Relaxed structures from a DFT study of the solute Au on the (0001) surface of Ru (P63/mmc); unreconstructed, on the vicinal (01-19) surface with terraces 10.5 Å wide on average, between A and B steps in turn, one Au per 8.1 Å of step

They can include metastable forms, forms that only their symmetry keeps from distorting, and reference structures, such as a clean host or a free molecule. Many lattices were held, and may come from another functional.

A slab (1 Au and 137 Ru atoms), relaxed in PBEsol with the first 69 atoms held:
138
Lattice="8.0601 0 0 4.0301 21.3647 0 0 0 24.2" pbc="T T F"
Ru 2.687 12.112 5.488
Ru 5.373 12.112 5.488
Ru 8.06 12.112 5.488
Ru 1.343 1.81 5.565
Ru 4.03 1.81 5.565
Ru 6.717 1.81 5.565
Ru 4.03 14.392 5.949
Ru 6.717 14.392 5.949
Ru 9.403 14.392 5.949
Ru 2.687 4.09 6.026
Ru 5.373 4.09 6.026
Ru 8.06 4.09 6.026
Ru 5.373 16.673 6.41
Ru 8.06 16.673 6.41
Ru 10.747 16.673 6.41
Ru 1.343 6.371 6.487
Ru 4.03 6.371 6.487
Ru 6.717 6.371 6.487
Ru 2.687 8.651 6.949
Ru 5.373 8.651 6.949
Ru 8.06 8.651 6.949
Ru 4.03 18.954 6.872
Ru 6.717 18.954 6.872
Ru 9.403 18.954 6.872
Ru 5.373 21.234 7.333
Ru 8.06 21.234 7.333
Ru 10.747 21.234 7.333
Ru 4.03 10.932 7.41
Ru 6.717 10.932 7.41
Ru 9.403 10.932 7.41
Ru 2.687 2.15 7.794
Ru 5.373 2.15 7.794
Ru 8.06 2.15 7.794
Ru 2.687 13.213 7.871
Ru 5.373 13.213 7.871
Ru 8.06 13.213 7.871
Ru 1.343 4.431 8.255
Ru 4.03 4.431 8.255
Ru 6.717 4.431 8.255
Ru 4.03 15.493 8.332
Ru 6.717 15.493 8.332
Ru 9.403 15.493 8.332
Ru 2.687 6.711 8.717
Ru 5.373 6.711 8.717
Ru 8.06 6.711 8.717
Ru 5.373 17.774 8.793
Ru 8.06 17.774 8.793
Ru 10.747 17.774 8.793
Ru 4.03 8.992 9.178
Ru 6.717 8.992 9.178
Ru 9.403 8.992 9.178
Ru 4.03 20.054 9.255
Ru 6.717 20.054 9.255
Ru 9.403 20.054 9.255
Ru 2.687 11.272 9.639
Ru 5.373 11.272 9.639
Ru 8.06 11.272 9.639
Ru 1.343 0.97 9.716
Ru 4.03 0.97 9.716
Ru 6.717 0.97 9.716
Ru 4.03 13.553 10.1
Ru 6.717 13.553 10.1
Ru 9.403 13.553 10.1
Ru 2.687 3.251 10.177
Ru 5.373 3.251 10.177
Ru 8.06 3.251 10.177
Ru 5.373 15.834 10.562
Ru 8.06 15.834 10.562
Ru 10.747 15.834 10.562
Ru 1.343 5.528 10.642
Ru 4.034 5.535 10.631
Ru 6.713 5.535 10.631
Ru 4.03 18.118 11.007
Ru 6.717 18.118 11.007
Ru 9.403 18.122 11.007
Ru 2.688 7.824 11.088
Ru 5.373 7.825 11.097
Ru 8.059 7.824 11.088
Ru 5.373 20.41 11.49
Ru 8.061 20.412 11.498
Ru 10.745 20.412 11.498
Ru 4.029 10.117 11.553
Ru 6.717 10.117 11.553
Ru 9.403 10.113 11.559
Ru 2.687 1.308 11.971
Ru 5.373 1.306 11.964
Ru 8.06 1.308 11.971
Ru 2.686 12.382 12.037
Ru 5.373 12.38 12.038
Ru 8.061 12.382 12.037
Ru 1.343 3.598 12.389
Ru 4.022 3.588 12.426
Ru 6.725 3.588 12.426
Ru 4.031 14.653 12.513
Ru 6.716 14.653 12.513
Ru 9.403 14.653 12.511
Ru 2.684 5.872 12.832
Ru 8.063 5.872 12.832
Ru 5.373 5.865 12.878
Ru 5.373 16.926 12.94
Ru 8.061 16.927 12.943
Ru 10.746 16.927 12.943
Ru 9.403 8.132 13.323
Ru 4.027 8.155 13.318
Ru 6.719 8.155 13.318
Ru 4.032 19.21 13.394
Ru 6.715 19.21 13.394
Ru 9.403 19.198 13.392
Ru 2.686 10.471 13.823
Ru 5.373 10.461 13.817
Ru 8.061 10.471 13.823
Ru 1.343 0.146 13.87
Ru 4.019 0.177 13.887
Ru 6.727 0.177 13.887
Ru 4.029 12.739 14.206
Ru 6.718 12.739 14.206
Ru 9.403 12.741 14.205
Ru 2.725 2.375 14.269
Ru 5.373 2.423 14.272
Ru 8.022 2.375 14.269
Ru 5.373 14.998 14.647
Ru 8.059 14.994 14.649
Ru 10.748 14.994 14.649
Ru 4.098 4.696 14.724
Ru 6.648 4.696 14.724
Au 1.343 4.648 15.019
Ru 5.373 7.024 15.149
Ru 4.029 17.308 15.097
Ru 6.717 17.308 15.097
Ru 9.403 17.306 15.1
Ru 2.715 7.043 15.171
Ru 8.032 7.043 15.171
Ru 5.373 19.464 15.499
Ru 8.062 19.467 15.492
Ru 10.745 19.467 15.492
Ru 4.022 9.169 15.583
Ru 6.725 9.169 15.583
Ru 9.403 9.175 15.577

A slab (1 Au and 137 Ru atoms), relaxed in PBEsol with the first 69 atoms held:
138
Lattice="8.0601 0 0 4.0301 21.3647 0 0 0 24.2" pbc="T T F"
Ru 2.687 12.112 5.488
Ru 5.373 12.112 5.488
Ru 8.06 12.112 5.488
Ru 1.343 1.81 5.565
Ru 4.03 1.81 5.565
Ru 6.717 1.81 5.565
Ru 4.03 14.392 5.949
Ru 6.717 14.392 5.949
Ru 9.403 14.392 5.949
Ru 2.687 4.09 6.026
Ru 5.373 4.09 6.026
Ru 8.06 4.09 6.026
Ru 5.373 16.673 6.41
Ru 8.06 16.673 6.41
Ru 10.747 16.673 6.41
Ru 1.343 6.371 6.487
Ru 4.03 6.371 6.487
Ru 6.717 6.371 6.487
Ru 2.687 8.651 6.949
Ru 5.373 8.651 6.949
Ru 8.06 8.651 6.949
Ru 4.03 18.954 6.872
Ru 6.717 18.954 6.872
Ru 9.403 18.954 6.872
Ru 5.373 21.234 7.333
Ru 8.06 21.234 7.333
Ru 10.747 21.234 7.333
Ru 4.03 10.932 7.41
Ru 6.717 10.932 7.41
Ru 9.403 10.932 7.41
Ru 2.687 2.15 7.794
Ru 5.373 2.15 7.794
Ru 8.06 2.15 7.794
Ru 2.687 13.213 7.871
Ru 5.373 13.213 7.871
Ru 8.06 13.213 7.871
Ru 1.343 4.431 8.255
Ru 4.03 4.431 8.255
Ru 6.717 4.431 8.255
Ru 4.03 15.493 8.332
Ru 6.717 15.493 8.332
Ru 9.403 15.493 8.332
Ru 2.687 6.711 8.717
Ru 5.373 6.711 8.717
Ru 8.06 6.711 8.717
Ru 5.373 17.774 8.793
Ru 8.06 17.774 8.793
Ru 10.747 17.774 8.793
Ru 4.03 8.992 9.178
Ru 6.717 8.992 9.178
Ru 9.403 8.992 9.178
Ru 4.03 20.054 9.255
Ru 6.717 20.054 9.255
Ru 9.403 20.054 9.255
Ru 2.687 11.272 9.639
Ru 5.373 11.272 9.639
Ru 8.06 11.272 9.639
Ru 1.343 0.97 9.716
Ru 4.03 0.97 9.716
Ru 6.717 0.97 9.716
Ru 4.03 13.553 10.1
Ru 6.717 13.553 10.1
Ru 9.403 13.553 10.1
Ru 2.687 3.251 10.177
Ru 5.373 3.251 10.177
Ru 8.06 3.251 10.177
Ru 5.373 15.834 10.562
Ru 8.06 15.834 10.562
Ru 10.747 15.834 10.562
Ru 1.345 5.531 10.633
Ru 4.029 5.531 10.633
Ru 6.717 5.531 10.64
Ru 4.03 18.123 11.007
Ru 6.717 18.125 11.01
Ru 9.404 18.123 11.007
Ru 2.687 7.825 11.099
Ru 5.372 7.821 11.092
Ru 8.062 7.821 11.092
Ru 4.039 10.116 11.535
Ru 9.394 10.116 11.535
Ru 5.375 20.416 11.494
Ru 8.059 20.416 11.494
Ru 10.747 20.414 11.493
Ru 6.717 10.119 11.568
Ru 2.687 1.311 11.962
Ru 5.373 1.31 11.965
Ru 8.061 1.31 11.965
Ru 2.687 12.404 12.01
Ru 5.373 12.376 12.046
Ru 8.061 12.376 12.046
Ru 1.341 3.583 12.422
Ru 4.032 3.583 12.422
Ru 6.717 3.575 12.423
Ru 4.037 14.663 12.508
Ru 6.717 14.657 12.506
Ru 9.397 14.663 12.508
Ru 2.687 5.857 12.879
Ru 5.369 5.864 12.869
Ru 8.064 5.864 12.869
Ru 5.377 16.938 12.941
Ru 8.057 16.938 12.941
Ru 10.747 16.94 12.938
Ru 4.044 8.116 13.329
Ru 6.717 8.14 13.333
Ru 9.39 8.116 13.329
Ru 4.03 19.216 13.393
Ru 6.717 19.222 13.398
Ru 9.403 19.216 13.393
Ru 1.345 0.166 13.881
Ru 4.029 0.166 13.881
Ru 6.717 0.158 13.883
Ru 5.427 10.446 13.856
Ru 8.006 10.446 13.856
Au 2.687 10.516 13.963
Ru 4.075 12.825 14.233
Ru 6.717 12.757 14.215
Ru 9.359 12.825 14.233
Ru 2.687 2.423 14.267
Ru 5.375 2.42 14.27
Ru 8.058 2.42 14.27
Ru 5.369 14.997 14.638
Ru 8.064 14.997 14.638
Ru 10.747 15.02 14.641
Ru 1.344 4.681 14.724
Ru 4.029 4.681 14.724
Ru 6.717 4.666 14.717
Ru 4.032 17.313 15.097
Ru 6.717 17.344 15.105
Ru 9.401 17.313 15.097
Ru 2.687 6.974 15.16
Ru 5.37 6.967 15.167
Ru 8.063 6.967 15.167
Ru 5.368 19.475 15.5
Ru 8.066 19.475 15.5
Ru 10.747 19.468 15.5
Ru 6.717 9.107 15.627
Ru 4.112 9.064 15.663
Ru 9.322 9.064 15.663

A slab (1 Au and 137 Ru atoms), relaxed in PBEsol with the first 69 atoms held:
138
Lattice="8.0601 0 0 4.0301 21.3647 0 0 0 24.2" pbc="T T F"
Ru 2.687 12.112 5.488
Ru 5.373 12.112 5.488
Ru 8.06 12.112 5.488
Ru 1.343 1.81 5.565
Ru 4.03 1.81 5.565
Ru 6.717 1.81 5.565
Ru 4.03 14.392 5.949
Ru 6.717 14.392 5.949
Ru 9.403 14.392 5.949
Ru 2.687 4.09 6.026
Ru 5.373 4.09 6.026
Ru 8.06 4.09 6.026
Ru 5.373 16.673 6.41
Ru 8.06 16.673 6.41
Ru 10.747 16.673 6.41
Ru 1.343 6.371 6.487
Ru 4.03 6.371 6.487
Ru 6.717 6.371 6.487
Ru 2.687 8.651 6.949
Ru 5.373 8.651 6.949
Ru 8.06 8.651 6.949
Ru 4.03 18.954 6.872
Ru 6.717 18.954 6.872
Ru 9.403 18.954 6.872
Ru 5.373 21.234 7.333
Ru 8.06 21.234 7.333
Ru 10.747 21.234 7.333
Ru 4.03 10.932 7.41
Ru 6.717 10.932 7.41
Ru 9.403 10.932 7.41
Ru 2.687 2.15 7.794
Ru 5.373 2.15 7.794
Ru 8.06 2.15 7.794
Ru 2.687 13.213 7.871
Ru 5.373 13.213 7.871
Ru 8.06 13.213 7.871
Ru 1.343 4.431 8.255
Ru 4.03 4.431 8.255
Ru 6.717 4.431 8.255
Ru 4.03 15.493 8.332
Ru 6.717 15.493 8.332
Ru 9.403 15.493 8.332
Ru 2.687 6.711 8.717
Ru 5.373 6.711 8.717
Ru 8.06 6.711 8.717
Ru 5.373 17.774 8.793
Ru 8.06 17.774 8.793
Ru 10.747 17.774 8.793
Ru 4.03 8.992 9.178
Ru 6.717 8.992 9.178
Ru 9.403 8.992 9.178
Ru 4.03 20.054 9.255
Ru 6.717 20.054 9.255
Ru 9.403 20.054 9.255
Ru 2.687 11.272 9.639
Ru 5.373 11.272 9.639
Ru 8.06 11.272 9.639
Ru 1.343 0.97 9.716
Ru 4.03 0.97 9.716
Ru 6.717 0.97 9.716
Ru 4.03 13.553 10.1
Ru 6.717 13.553 10.1
Ru 9.403 13.553 10.1
Ru 2.687 3.251 10.177
Ru 5.373 3.251 10.177
Ru 8.06 3.251 10.177
Ru 5.373 15.834 10.562
Ru 8.06 15.834 10.562
Ru 10.747 15.834 10.562
Ru 1.343 5.529 10.638
Ru 4.027 5.529 10.634
Ru 6.719 5.529 10.634
Ru 4.03 18.121 11.007
Ru 6.717 18.121 11.007
Ru 9.403 18.12 11.009
Ru 2.681 7.819 11.095
Ru 5.373 7.821 11.1
Ru 8.066 7.819 11.095
Ru 5.373 20.414 11.497
Ru 8.059 20.411 11.494
Ru 10.748 20.411 11.494
Ru 4.038 10.116 11.559
Ru 6.708 10.116 11.559
Ru 9.403 10.117 11.566
Ru 2.684 1.31 11.966
Ru 5.373 1.309 11.961
Ru 8.062 1.31 11.966
Ru 2.69 12.385 12.035
Ru 5.373 12.379 12.046
Ru 8.057 12.385 12.035
Ru 1.343 3.577 12.42
Ru 4.03 3.584 12.428
Ru 6.716 3.584 12.428
Ru 4.032 14.657 12.511
Ru 6.715 14.657 12.511
Ru 9.403 14.651 12.513
Ru 2.69 5.863 12.879
Ru 5.373 5.865 12.864
Ru 8.057 5.863 12.879
Ru 5.373 16.929 12.939
Ru 8.061 16.931 12.943
Ru 10.746 16.931 12.943
Ru 4.018 8.136 13.314
Ru 6.729 8.136 13.314
Ru 9.403 8.165 13.297
Ru 4.03 19.21 13.395
Ru 6.716 19.21 13.395
Ru 9.403 19.209 13.393
Ru 2.688 10.474 13.777
Ru 5.373 10.473 13.828
Ru 8.059 10.474 13.777
Ru 1.343 0.16 13.881
Ru 4.03 0.168 13.882
Ru 6.717 0.168 13.882
Ru 9.403 12.734 14.196
Ru 4.03 12.754 14.208
Ru 6.717 12.754 14.208
Ru 2.692 2.422 14.273
Ru 5.373 2.388 14.264
Ru 8.055 2.422 14.273
Ru 5.373 14.995 14.647
Ru 8.06 15.001 14.648
Ru 10.747 15.001 14.648
Ru 1.343 4.691 14.715
Ru 4.011 4.726 14.723
Ru 6.735 4.726 14.723
Ru 4.028 17.309 15.097
Ru 6.719 17.309 15.097
Ru 9.403 17.311 15.099
Ru 2.72 6.929 15.17
Ru 8.026 6.929 15.17
Ru 5.373 6.993 15.159
Ru 5.373 19.466 15.498
Ru 8.059 19.467 15.495
Ru 10.748 19.467 15.495
Ru 4.096 9.166 15.572
Ru 6.651 9.166 15.572
Au 9.403 9.232 15.83

A slab (1 Au and 138 Ru atoms), relaxed in PBEsol with the first 69 atoms held:
139
Lattice="8.0601 0 0 4.0301 21.3647 0 0 0 24.2" pbc="T T F"
Ru 2.687 12.112 5.488
Ru 5.373 12.112 5.488
Ru 8.06 12.112 5.488
Ru 1.343 1.81 5.565
Ru 4.03 1.81 5.565
Ru 6.717 1.81 5.565
Ru 4.03 14.392 5.949
Ru 6.717 14.392 5.949
Ru 9.403 14.392 5.949
Ru 2.687 4.09 6.026
Ru 5.373 4.09 6.026
Ru 8.06 4.09 6.026
Ru 5.373 16.673 6.41
Ru 8.06 16.673 6.41
Ru 10.747 16.673 6.41
Ru 1.343 6.371 6.487
Ru 4.03 6.371 6.487
Ru 6.717 6.371 6.487
Ru 2.687 8.651 6.949
Ru 5.373 8.651 6.949
Ru 8.06 8.651 6.949
Ru 4.03 18.954 6.872
Ru 6.717 18.954 6.872
Ru 9.403 18.954 6.872
Ru 5.373 21.234 7.333
Ru 8.06 21.234 7.333
Ru 10.747 21.234 7.333
Ru 4.03 10.932 7.41
Ru 6.717 10.932 7.41
Ru 9.403 10.932 7.41
Ru 2.687 2.15 7.794
Ru 5.373 2.15 7.794
Ru 8.06 2.15 7.794
Ru 2.687 13.213 7.871
Ru 5.373 13.213 7.871
Ru 8.06 13.213 7.871
Ru 1.343 4.431 8.255
Ru 4.03 4.431 8.255
Ru 6.717 4.431 8.255
Ru 4.03 15.493 8.332
Ru 6.717 15.493 8.332
Ru 9.403 15.493 8.332
Ru 2.687 6.711 8.717
Ru 5.373 6.711 8.717
Ru 8.06 6.711 8.717
Ru 5.373 17.774 8.793
Ru 8.06 17.774 8.793
Ru 10.747 17.774 8.793
Ru 4.03 8.992 9.178
Ru 6.717 8.992 9.178
Ru 9.403 8.992 9.178
Ru 4.03 20.054 9.255
Ru 6.717 20.054 9.255
Ru 9.403 20.054 9.255
Ru 2.687 11.272 9.639
Ru 5.373 11.272 9.639
Ru 8.06 11.272 9.639
Ru 1.343 0.97 9.716
Ru 4.03 0.97 9.716
Ru 6.717 0.97 9.716
Ru 4.03 13.553 10.1
Ru 6.717 13.553 10.1
Ru 9.403 13.553 10.1
Ru 2.687 3.251 10.177
Ru 5.373 3.251 10.177
Ru 8.06 3.251 10.177
Ru 5.373 15.834 10.562
Ru 8.06 15.834 10.562
Ru 10.747 15.834 10.562
Ru 1.343 5.531 10.637
Ru 4.03 5.532 10.637
Ru 6.717 5.531 10.637
Ru 4.03 18.12 11.008
Ru 6.717 18.121 11.01
Ru 9.403 18.121 11.01
Ru 2.687 7.819 11.093
Ru 5.374 7.819 11.093
Ru 8.06 7.819 11.094
Ru 5.373 20.413 11.495
Ru 8.06 20.416 11.494
Ru 10.747 20.413 11.495
Ru 4.03 10.111 11.563
Ru 6.713 10.111 11.558
Ru 9.408 10.111 11.558
Ru 2.685 1.312 11.966
Ru 5.375 1.312 11.966
Ru 8.06 1.312 11.967
Ru 2.694 12.382 12.036
Ru 5.367 12.382 12.036
Ru 8.06 12.386 12.033
Ru 1.342 3.588 12.428
Ru 4.03 3.586 12.424
Ru 6.719 3.588 12.428
Ru 4.03 14.654 12.511
Ru 6.714 14.658 12.51
Ru 9.406 14.658 12.51
Ru 2.686 5.862 12.877
Ru 5.374 5.862 12.877
Ru 8.06 5.868 12.881
Ru 5.372 16.93 12.943
Ru 8.06 16.929 12.946
Ru 10.748 16.93 12.943
Ru 4.03 8.136 13.321
Ru 6.714 8.144 13.319
Ru 9.407 8.144 13.319
Ru 4.03 19.215 13.396
Ru 6.719 19.213 13.398
Ru 9.402 19.213 13.398
Ru 8.06 10.443 13.77
Ru 2.692 10.46 13.817
Ru 5.368 10.46 13.817
Ru 1.342 0.16 13.882
Ru 4.03 0.163 13.88
Ru 6.718 0.16 13.882
Ru 4.03 12.741 14.206
Ru 6.693 12.763 14.212
Ru 9.427 12.763 14.212
Ru 2.689 2.429 14.27
Ru 5.371 2.429 14.27
Ru 8.06 2.428 14.273
Ru 5.373 14.999 14.649
Ru 10.747 14.999 14.649
Ru 1.341 4.693 14.728
Ru 4.03 4.681 14.724
Ru 6.719 4.693 14.728
Ru 8.06 15.002 14.653
Ru 4.03 17.317 15.1
Ru 6.715 17.31 15.097
Ru 9.405 17.31 15.097
Ru 2.684 7.012 15.161
Ru 5.376 7.012 15.161
Ru 8.06 7.02 15.167
Ru 5.375 19.467 15.5
Ru 8.06 19.465 15.501
Ru 10.746 19.467 15.5
Ru 4.03 9.164 15.581
Ru 6.702 9.17 15.608
Ru 9.418 9.17 15.608
Au 8.06 11.509 16.222

A slab (1 Au and 137 Ru atoms), relaxed in PBEsol with the first 69 atoms held:
138
Lattice="8.0601 0 0 4.0301 21.3647 0 0 0 24.2" pbc="T T F"
Ru 2.687 12.112 5.488
Ru 5.373 12.112 5.488
Ru 8.06 12.112 5.488
Ru 1.343 1.81 5.565
Ru 4.03 1.81 5.565
Ru 6.717 1.81 5.565
Ru 4.03 14.392 5.949
Ru 6.717 14.392 5.949
Ru 9.403 14.392 5.949
Ru 2.687 4.09 6.026
Ru 5.373 4.09 6.026
Ru 8.06 4.09 6.026
Ru 5.373 16.673 6.41
Ru 8.06 16.673 6.41
Ru 10.747 16.673 6.41
Ru 1.343 6.371 6.487
Ru 4.03 6.371 6.487
Ru 6.717 6.371 6.487
Ru 2.687 8.651 6.949
Ru 5.373 8.651 6.949
Ru 8.06 8.651 6.949
Ru 4.03 18.954 6.872
Ru 6.717 18.954 6.872
Ru 9.403 18.954 6.872
Ru 5.373 21.234 7.333
Ru 8.06 21.234 7.333
Ru 10.747 21.234 7.333
Ru 4.03 10.932 7.41
Ru 6.717 10.932 7.41
Ru 9.403 10.932 7.41
Ru 2.687 2.15 7.794
Ru 5.373 2.15 7.794
Ru 8.06 2.15 7.794
Ru 2.687 13.213 7.871
Ru 5.373 13.213 7.871
Ru 8.06 13.213 7.871
Ru 1.343 4.431 8.255
Ru 4.03 4.431 8.255
Ru 6.717 4.431 8.255
Ru 4.03 15.493 8.332
Ru 6.717 15.493 8.332
Ru 9.403 15.493 8.332
Ru 2.687 6.711 8.717
Ru 5.373 6.711 8.717
Ru 8.06 6.711 8.717
Ru 5.373 17.774 8.793
Ru 8.06 17.774 8.793
Ru 10.747 17.774 8.793
Ru 4.03 8.992 9.178
Ru 6.717 8.992 9.178
Ru 9.403 8.992 9.178
Ru 4.03 20.054 9.255
Ru 6.717 20.054 9.255
Ru 9.403 20.054 9.255
Ru 2.687 11.272 9.639
Ru 5.373 11.272 9.639
Ru 8.06 11.272 9.639
Ru 1.343 0.97 9.716
Ru 4.03 0.97 9.716
Ru 6.717 0.97 9.716
Ru 4.03 13.553 10.1
Ru 6.717 13.553 10.1
Ru 9.403 13.553 10.1
Ru 2.687 3.251 10.177
Ru 5.373 3.251 10.177
Ru 8.06 3.251 10.177
Ru 5.373 15.834 10.562
Ru 8.06 15.834 10.562
Ru 10.747 15.834 10.562
Ru 1.343 5.527 10.638
Ru 4.03 5.535 10.633
Ru 6.717 5.535 10.633
Ru 4.031 18.12 11.011
Ru 6.716 18.12 11.011
Ru 9.403 18.12 11.008
Ru 2.685 7.824 11.092
Ru 5.373 7.825 11.092
Ru 8.062 7.824 11.092
Ru 5.373 20.409 11.463
Ru 8.051 20.416 11.5
Ru 10.756 20.416 11.5
Ru 4.029 10.114 11.558
Ru 6.718 10.114 11.558
Ru 9.403 10.116 11.557
Ru 2.687 1.32 11.941
Ru 8.06 1.32 11.941
Ru 5.373 1.313 11.956
Ru 2.686 12.378 12.034
Ru 5.373 12.379 12.032
Ru 8.06 12.378 12.034
Ru 1.343 3.589 12.433
Ru 4.028 3.6 12.422
Ru 6.719 3.6 12.422
Ru 9.403 14.646 12.508
Ru 4.029 14.65 12.511
Ru 6.718 14.65 12.511
Ru 2.686 5.874 12.871
Ru 5.373 5.876 12.872
Ru 8.06 5.874 12.871
Ru 5.373 16.921 12.945
Ru 8.061 16.931 12.94
Ru 10.746 16.931 12.94
Ru 4.031 8.145 13.321
Ru 6.715 8.145 13.321
Ru 9.403 8.144 13.323
Ru 4.032 19.193 13.416
Ru 6.715 19.193 13.416
Ru 9.403 19.213 13.393
Ru 2.684 10.467 13.824
Ru 5.373 10.467 13.822
Ru 8.063 10.467 13.824
Ru 4.081 0.163 13.882
Ru 6.666 0.163 13.882
Au 1.343 0.186 14.157
Ru 4.03 12.734 14.202
Ru 6.716 12.734 14.202
Ru 9.403 12.732 14.206
Ru 5.373 2.44 14.257
Ru 2.731 2.505 14.292
Ru 8.016 2.505 14.292
Ru 5.373 14.969 14.645
Ru 8.062 14.983 14.644
Ru 10.745 14.983 14.644
Ru 1.343 4.706 14.73
Ru 4.021 4.691 14.716
Ru 6.725 4.691 14.716
Ru 4.019 17.267 15.101
Ru 6.728 17.267 15.101
Ru 9.403 17.316 15.1
Ru 2.688 7.016 15.162
Ru 5.373 7.039 15.169
Ru 8.059 7.016 15.162
Ru 8.064 19.439 15.504
Ru 10.743 19.439 15.504
Ru 4.029 9.174 15.585
Ru 6.718 9.174 15.585
Ru 9.403 9.175 15.584
Ru 5.373 19.3 15.584

A slab (1 Au and 137 Ru atoms), relaxed in PBEsol with the first 69 atoms held:
138
Lattice="8.0601 0 0 4.0301 21.3647 0 0 0 24.2" pbc="T T F"
Ru 2.687 12.112 5.488
Ru 5.373 12.112 5.488
Ru 8.06 12.112 5.488
Ru 1.343 1.81 5.565
Ru 4.03 1.81 5.565
Ru 6.717 1.81 5.565
Ru 4.03 14.392 5.949
Ru 6.717 14.392 5.949
Ru 9.403 14.392 5.949
Ru 2.687 4.09 6.026
Ru 5.373 4.09 6.026
Ru 8.06 4.09 6.026
Ru 5.373 16.673 6.41
Ru 8.06 16.673 6.41
Ru 10.747 16.673 6.41
Ru 1.343 6.371 6.487
Ru 4.03 6.371 6.487
Ru 6.717 6.371 6.487
Ru 2.687 8.651 6.949
Ru 5.373 8.651 6.949
Ru 8.06 8.651 6.949
Ru 4.03 18.954 6.872
Ru 6.717 18.954 6.872
Ru 9.403 18.954 6.872
Ru 5.373 21.234 7.333
Ru 8.06 21.234 7.333
Ru 10.747 21.234 7.333
Ru 4.03 10.932 7.41
Ru 6.717 10.932 7.41
Ru 9.403 10.932 7.41
Ru 2.687 2.15 7.794
Ru 5.373 2.15 7.794
Ru 8.06 2.15 7.794
Ru 2.687 13.213 7.871
Ru 5.373 13.213 7.871
Ru 8.06 13.213 7.871
Ru 1.343 4.431 8.255
Ru 4.03 4.431 8.255
Ru 6.717 4.431 8.255
Ru 4.03 15.493 8.332
Ru 6.717 15.493 8.332
Ru 9.403 15.493 8.332
Ru 2.687 6.711 8.717
Ru 5.373 6.711 8.717
Ru 8.06 6.711 8.717
Ru 5.373 17.774 8.793
Ru 8.06 17.774 8.793
Ru 10.747 17.774 8.793
Ru 4.03 8.992 9.178
Ru 6.717 8.992 9.178
Ru 9.403 8.992 9.178
Ru 4.03 20.054 9.255
Ru 6.717 20.054 9.255
Ru 9.403 20.054 9.255
Ru 2.687 11.272 9.639
Ru 5.373 11.272 9.639
Ru 8.06 11.272 9.639
Ru 1.343 0.97 9.716
Ru 4.03 0.97 9.716
Ru 6.717 0.97 9.716
Ru 4.03 13.553 10.1
Ru 6.717 13.553 10.1
Ru 9.403 13.553 10.1
Ru 2.687 3.251 10.177
Ru 5.373 3.251 10.177
Ru 8.06 3.251 10.177
Ru 5.373 15.834 10.562
Ru 8.06 15.834 10.562
Ru 10.747 15.834 10.562
Ru 1.343 5.532 10.636
Ru 4.03 5.532 10.636
Ru 6.717 5.531 10.637
Ru 4.027 18.12 11.009
Ru 6.717 18.115 11.013
Ru 9.406 18.12 11.009
Ru 2.687 7.821 11.092
Ru 5.373 7.823 11.092
Ru 8.06 7.823 11.092
Ru 5.374 20.414 11.489
Ru 8.06 20.414 11.489
Ru 10.747 20.41 11.504
Ru 4.029 10.113 11.559
Ru 6.717 10.114 11.557
Ru 9.404 10.113 11.559
Ru 2.687 1.306 11.97
Ru 5.371 1.319 11.969
Ru 8.063 1.319 11.969
Ru 2.687 12.38 12.036
Ru 5.373 12.379 12.038
Ru 8.061 12.379 12.038
Ru 1.342 3.588 12.425
Ru 4.031 3.588 12.425
Ru 6.717 3.589 12.428
Ru 4.031 14.651 12.508
Ru 6.717 14.654 12.511
Ru 9.402 14.651 12.508
Ru 2.687 5.865 12.874
Ru 5.374 5.866 12.875
Ru 8.059 5.866 12.875
Ru 5.367 16.92 12.939
Ru 8.066 16.92 12.939
Ru 10.747 16.934 12.952
Ru 4.03 8.138 13.319
Ru 6.717 8.139 13.32
Ru 9.403 8.138 13.319
Ru 4.026 19.233 13.378
Ru 6.717 19.218 13.372
Ru 9.408 19.233 13.378
Ru 6.717 0.172 13.844
Ru 2.687 10.464 13.82
Ru 5.371 10.471 13.826
Ru 8.062 10.471 13.826
Ru 1.345 0.158 13.874
Ru 4.028 0.158 13.874
Ru 4.029 12.734 14.202
Ru 6.717 12.701 14.198
Ru 9.405 12.734 14.202
Ru 2.687 2.434 14.27
Ru 5.366 2.438 14.274
Ru 8.067 2.438 14.274
Ru 5.358 15.027 14.648
Ru 8.075 15.027 14.648
Ru 1.343 4.694 14.725
Ru 4.031 4.694 14.725
Ru 6.717 4.692 14.729
Ru 10.747 14.995 14.653
Ru 4.08 17.235 15.094
Ru 9.354 17.235 15.094
Ru 6.717 17.312 15.075
Ru 2.687 7.012 15.163
Ru 5.373 7.013 15.161
Ru 8.061 7.013 15.161
Ru 5.427 19.466 15.502
Ru 8.007 19.466 15.502
Ru 4.031 9.17 15.582
Ru 6.717 9.172 15.58
Ru 9.402 9.17 15.582
Au 10.747 19.522 15.759
